Relaxed structures from a DFT study of SiH2Cl adsorbed on Si-terminated CoSi2(111) precovered with 4.0 (Cp) per nm²

They can include metastable forms and reference structures, such as a clean host or a free molecule. Learned potentials proposed many of the starting structures, and made any amorphous part.

A slab (C30ClCo48H32Si97), relaxed in rev-vdW-DF2 with the first 72 atoms held:
208
Lattice="13.1029 0 0 -6.5515 11.3475 0 0 0 30" pbc="T T F"
Si 4.368 0 6
Si 10.919 0 6
Si 1.092 1.891 6
Si 7.643 1.891 6
Si -2.184 3.783 6
Si 4.368 3.783 6
Si 1.092 5.674 6
Si 7.643 5.674 6
Si -2.184 7.565 6
Si 4.368 7.565 6
Si -5.46 9.456 6
Si 1.092 9.456 6
Co 2.184 0 6.772
Co 8.735 0 6.772
Co -1.092 1.891 6.772
Co 5.46 1.891 6.772
Co 2.184 3.783 6.772
Co 8.735 3.783 6.772
Co -1.092 5.674 6.772
Co 5.459 5.674 6.772
Co -4.368 7.565 6.772
Co 2.184 7.565 6.772
Co -1.092 9.456 6.772
Co 5.459 9.456 6.772
Si 0 0 7.544
Si 6.551 0 7.544
Si 3.276 1.891 7.544
Si 9.827 1.891 7.544
Si 0 3.783 7.544
Si 6.551 3.783 7.544
Si -3.276 5.674 7.544
Si 3.276 5.674 7.544
Si 0 7.565 7.544
Si 6.551 7.565 7.544
Si -3.276 9.456 7.544
Si 3.276 9.456 7.544
Si 2.184 0 9.088
Si 8.735 0 9.088
Si -1.092 1.891 9.088
Si 5.46 1.891 9.088
Si 2.184 3.783 9.088
Si 8.735 3.783 9.088
Si -1.092 5.674 9.088
Si 5.459 5.674 9.088
Si -4.368 7.565 9.088
Si 2.184 7.565 9.088
Si -1.092 9.456 9.088
Si 5.459 9.456 9.088
Co 0 0 9.861
Co 6.551 0 9.861
Co 3.276 1.891 9.861
Co 9.827 1.891 9.861
Co 0 3.783 9.861
Co 6.551 3.783 9.861
Co -3.276 5.674 9.861
Co 3.276 5.674 9.861
Co 0 7.565 9.861
Co 6.551 7.565 9.861
Co -3.276 9.456 9.861
Co 3.276 9.456 9.861
Si 4.368 0 10.633
Si 10.919 0 10.633
Si 1.092 1.891 10.633
Si 7.643 1.891 10.633
Si -2.184 3.783 10.633
Si 4.368 3.783 10.633
Si 1.092 5.674 10.633
Si 7.643 5.674 10.633
Si -2.184 7.565 10.633
Si 4.368 7.565 10.633
Si -5.46 9.456 10.633
Si 1.092 9.456 10.633
Si 0.046 0.047 12.172
Si 3.228 1.855 12.154
Si 9.87 1.943 12.165
Si -0.03 3.72 12.189
Si 6.606 3.875 12.155
Si 9.788 5.634 12.185
Si 3.314 5.76 12.178
Si 6.538 7.534 12.183
Si 0.03 7.615 12.168
Si 3.264 9.4 12.188
Si -3.246 9.501 12.168
Si -0.03 11.268 12.163
Co 7.664 1.9 12.831
Co 10.946 0.019 12.89
Co 4.384 3.839 12.863
Co 1.101 5.685 12.865
Co -2.172 7.583 12.879
Co -5.439 9.476 12.916
Co 4.334 0.012 13.122
Co 1.097 9.459 13.138
Co 1.131 1.864 13.215
Co 10.908 3.788 13.162
Co 7.629 5.692 13.184
Co 4.401 7.557 13.217
Si 5.498 1.953 13.283
Si 8.766 0.046 13.497
Si 2.216 3.835 13.478
Si -1.07 5.717 13.507
Si 5.5 9.508 13.539
Si -4.329 7.612 13.556
Si 11.994 1.843 13.742
Si 8.672 3.703 13.791
Si 2.151 7.501 13.767
Si -1.127 9.387 13.788
Si 5.417 5.596 13.883
Si -4.409 11.241 13.879
Si 7.43 1.615 15.13
Si 4.259 3.569 15.146
Si 0.91 5.361 15.159
Si -2.293 7.323 15.209
Si 7.53 9.201 15.241
Si 4.152 11.041 15.188
Co 5.15 1.467 15.328
Si -2.416 10.877 15.441
Si 0.929 1.454 15.537
Si 10.602 3.394 15.479
Si 7.409 5.271 15.47
Si 4.174 7.177 15.546
Si 0.897 9.076 15.484
Co 2.05 3.39 15.638
Co -1.327 5.296 15.681
Co 8.569 7.155 15.741
Co 5.271 9.099 15.718
Co 1.924 11.054 15.685
Co 11.821 1.543 15.997
Co 1.978 7.177 16.038
Co 8.363 3.369 16.154
Co -1.242 9.126 16.169
Co 5.259 5.272 16.369
Co -4.479 10.926 16.398
Si 3.229 1.625 16.633
Si 6.135 3.095 16.635
Si -0.079 3.519 16.613
Si 2.961 5.215 16.609
Si 9.633 1.428 16.717
Si -0.252 7.042 16.723
Si 6.455 7.319 16.697
Si 3.091 9.271 16.71
Si 6.169 10.943 16.69
Si -0.235 11.23 16.654
Si 9.704 5.322 16.815
Si -3.504 8.831 16.838
H -4.099 11.155 17.92
C 5.549 2.245 18.249
C 8.505 3.258 18.16
C -1.239 8.847 18.172
C 6.066 5.457 18.335
C 6.151 0.819 18.437
C 4.018 1.995 18.385
H 6.79 4.657 18.404
Si -5.536 10.347 18.37
C 9.351 2.026 18.533
C 0.203 3.794 18.516
H 7.672 8.884 18.545
C 9.285 4.501 18.611
C 6.513 6.842 18.647
C -0.542 7.55 18.581
C -2.698 8.711 18.619
H -0.771 9.717 18.628
H 3.454 2.864 18.749
H 7.567 3.183 18.721
H -0.822 4.146 18.744
C 3.071 9.476 18.658
H 7.173 0.843 18.823
C 4.732 5.334 18.803
H 1.233 5.82 18.774
H 3.28 8.401 18.839
H 4.213 4.394 18.94
H 8.798 1.217 19.03
H 7.547 6.993 18.971
H 0.448 7.666 19.045
C 1.169 4.779 19.073
H 8.661 5.252 19.116
H 5.154 10.28 19.106
H -0.068 1.633 19.151
H 5.83 2.811 19.161
H 0.848 9.439 19.161
H -3.046 9.599 19.174
C 0.463 2.567 19.308
C 5.192 0.258 19.438
C 4.004 0.89 19.386
C 10.39 2.579 19.421
C -1.517 6.865 19.443
C -2.721 7.478 19.443
C 1.831 9.804 19.413
C 4.11 10.25 19.39
C 10.32 3.922 19.507
C 4.38 6.543 19.493
C 5.443 7.408 19.454
H 5.481 8.387 19.922
H 3.152 0.671 20.022
H 11.085 1.961 19.984
H -1.236 6.005 20.043
H 3.427 6.718 19.991
H -3.584 7.16 20.031
C 1.83 4.204 20.124
H -1.115 10.814 20.147
H -2.188 4.499 20.209
C 1.396 2.832 20.264
Cl -5.57 10.843 20.428
C 2.137 10.578 20.491
C 3.561 10.846 20.482
H 2.552 4.694 20.777
H 1.76 2.139 21.02
H 10.649 0.081 21.23
H 1.433 10.938 21.242

A slab (C30Co48H30Si96), relaxed in rev-vdW-DF2 with the first 72 atoms held:
204
Lattice="13.1029 0 0 -6.5515 11.3475 0 0 0 30" pbc="T T F"
Si 4.368 0 6
Si 10.919 0 6
Si 1.092 1.891 6
Si 7.643 1.891 6
Si -2.184 3.783 6
Si 4.368 3.783 6
Si 1.092 5.674 6
Si 7.643 5.674 6
Si -2.184 7.565 6
Si 4.368 7.565 6
Si -5.46 9.456 6
Si 1.092 9.456 6
Co 2.184 0 6.772
Co 8.735 0 6.772
Co -1.092 1.891 6.772
Co 5.46 1.891 6.772
Co 2.184 3.783 6.772
Co 8.735 3.783 6.772
Co -1.092 5.674 6.772
Co 5.459 5.674 6.772
Co -4.368 7.565 6.772
Co 2.184 7.565 6.772
Co -1.092 9.456 6.772
Co 5.459 9.456 6.772
Si 0 0 7.544
Si 6.551 0 7.544
Si 3.276 1.891 7.544
Si 9.827 1.891 7.544
Si 0 3.783 7.544
Si 6.551 3.783 7.544
Si -3.276 5.674 7.544
Si 3.276 5.674 7.544
Si 0 7.565 7.544
Si 6.551 7.565 7.544
Si -3.276 9.456 7.544
Si 3.276 9.456 7.544
Si 2.184 0 9.088
Si 8.735 0 9.088
Si -1.092 1.891 9.088
Si 5.46 1.891 9.088
Si 2.184 3.783 9.088
Si 8.735 3.783 9.088
Si -1.092 5.674 9.088
Si 5.459 5.674 9.088
Si -4.368 7.565 9.088
Si 2.184 7.565 9.088
Si -1.092 9.456 9.088
Si 5.459 9.456 9.088
Co 0 0 9.861
Co 6.551 0 9.861
Co 3.276 1.891 9.861
Co 9.827 1.891 9.861
Co 0 3.783 9.861
Co 6.551 3.783 9.861
Co -3.276 5.674 9.861
Co 3.276 5.674 9.861
Co 0 7.565 9.861
Co 6.551 7.565 9.861
Co -3.276 9.456 9.861
Co 3.276 9.456 9.861
Si 4.368 0 10.633
Si 10.919 0 10.633
Si 1.092 1.891 10.633
Si 7.643 1.891 10.633
Si -2.184 3.783 10.633
Si 4.368 3.783 10.633
Si 1.092 5.674 10.633
Si 7.643 5.674 10.633
Si -2.184 7.565 10.633
Si 4.368 7.565 10.633
Si -5.46 9.456 10.633
Si 1.092 9.456 10.633
Si 0.035 0.045 12.182
Si 3.24 1.863 12.152
Si 9.87 1.946 12.17
Si -0.046 3.744 12.18
Si 6.605 3.87 12.155
Si 9.79 5.625 12.19
Si 3.302 5.751 12.175
Si 6.522 7.511 12.183
Si 0.023 7.623 12.174
Si 3.255 9.397 12.192
Si -3.245 9.495 12.167
Si -0.018 11.272 12.16
Co 7.669 1.904 12.837
Co 10.942 0.013 12.891
Co 4.389 3.84 12.871
Co 1.091 5.697 12.868
Co -2.176 7.576 12.888
Co -5.455 9.458 12.875
Co 4.354 0.01 13.095
Co 1.115 1.902 13.113
Co 10.902 3.782 13.198
Co 7.629 5.681 13.184
Co 4.381 7.547 13.203
Co 1.095 9.463 13.15
Si 5.501 1.953 13.292
Si 8.768 0.05 13.504
Si 2.213 3.845 13.47
Si -1.075 5.718 13.53
Si -4.335 7.604 13.546
Si 5.489 9.492 13.535
Si 11.993 1.837 13.747
Si 8.667 3.7 13.812
Si 2.138 7.503 13.781
Si -1.131 9.387 13.791
Si -4.409 11.266 13.765
Si 5.415 5.599 13.886
Si 7.427 1.625 15.143
Si 4.241 3.561 15.162
Si 0.894 5.379 15.168
Si -2.307 7.335 15.24
Si 7.499 9.142 15.182
Si 4.176 11.043 15.211
Co 5.151 1.461 15.334
Si 0.9 1.503 15.429
Si -2.438 10.879 15.434
Si 10.584 3.397 15.517
Si 7.409 5.277 15.469
Si 4.155 7.179 15.533
Si 0.877 9.086 15.494
Co 2.031 3.426 15.632
Co -1.337 5.294 15.708
Co 8.563 7.159 15.739
Co 5.26 9.095 15.725
Co 1.921 11.057 15.688
Co 11.816 1.536 16.014
Co 1.958 7.191 16.06
Co -4.58 10.943 16.087
Co 8.334 3.38 16.189
Co -1.256 9.136 16.178
Co 5.263 5.292 16.365
Si 3.168 1.59 16.587
Si -0.09 3.502 16.625
Si 2.954 5.236 16.616
Si 6.32 10.926 16.588
Si 9.613 1.426 16.731
Si 6.106 3.091 16.657
Si 6.438 7.339 16.685
Si 3.089 9.272 16.689
Si -0.252 11.234 16.674
Si 9.688 5.333 16.843
Si -0.275 7.045 16.75
Si -3.569 8.943 16.807
C 8.448 3.279 18.2
C -1.309 8.899 18.18
C 3.936 1.993 18.34
C 5.474 2.243 18.259
H 6.863 4.795 18.317
C 6.121 5.579 18.367
C 6.076 0.822 18.473
C 9.286 2.035 18.54
C 0.196 3.646 18.542
C 9.257 4.508 18.642
C -0.649 7.582 18.59
C -2.783 8.807 18.608
C 3.172 9.479 18.623
H -0.799 9.743 18.641
H 3.371 2.865 18.697
C 6.544 6.977 18.672
H 7.511 3.221 18.767
H -0.85 3.934 18.774
H 3.426 8.412 18.797
H 7.083 0.848 18.898
C 4.832 5.4 18.925
H 1.107 5.72 18.855
H 7.589 7.19 18.917
H 8.734 1.223 19.032
H 4.314 4.452 19.018
H 5.255 10.348 18.986
H 0.053 1.443 19.12
C 1.083 4.675 19.15
H 0.321 7.676 19.099
H -3.149 9.698 19.141
H 5.726 2.818 19.174
H 8.659 5.27 19.163
H 0.968 9.366 19.197
C 3.876 0.857 19.302
C 0.502 2.415 19.32
C 4.216 10.296 19.305
C 5.072 0.249 19.421
C 10.356 2.564 19.403
C -1.665 6.907 19.412
C -2.848 7.561 19.409
C 1.948 9.765 19.42
C 10.306 3.908 19.504
C 5.502 7.495 19.534
C 4.472 6.587 19.633
H 2.969 0.58 19.838
H 11.081 1.939 19.916
H -1.426 6.027 19.997
H -3.723 7.254 19.983
H 5.528 8.471 20.008
H -1.268 10.788 20.122
C 1.744 4.12 20.21
H -2.164 4.465 20.187
H 3.54 6.731 20.179
C 1.377 2.723 20.318
C 3.682 10.873 20.416
C 2.268 10.556 20.481
H 2.422 4.639 20.889
H 10.768 0.132 21.146
H 1.756 2.042 21.078
H 1.581 10.903 21.254
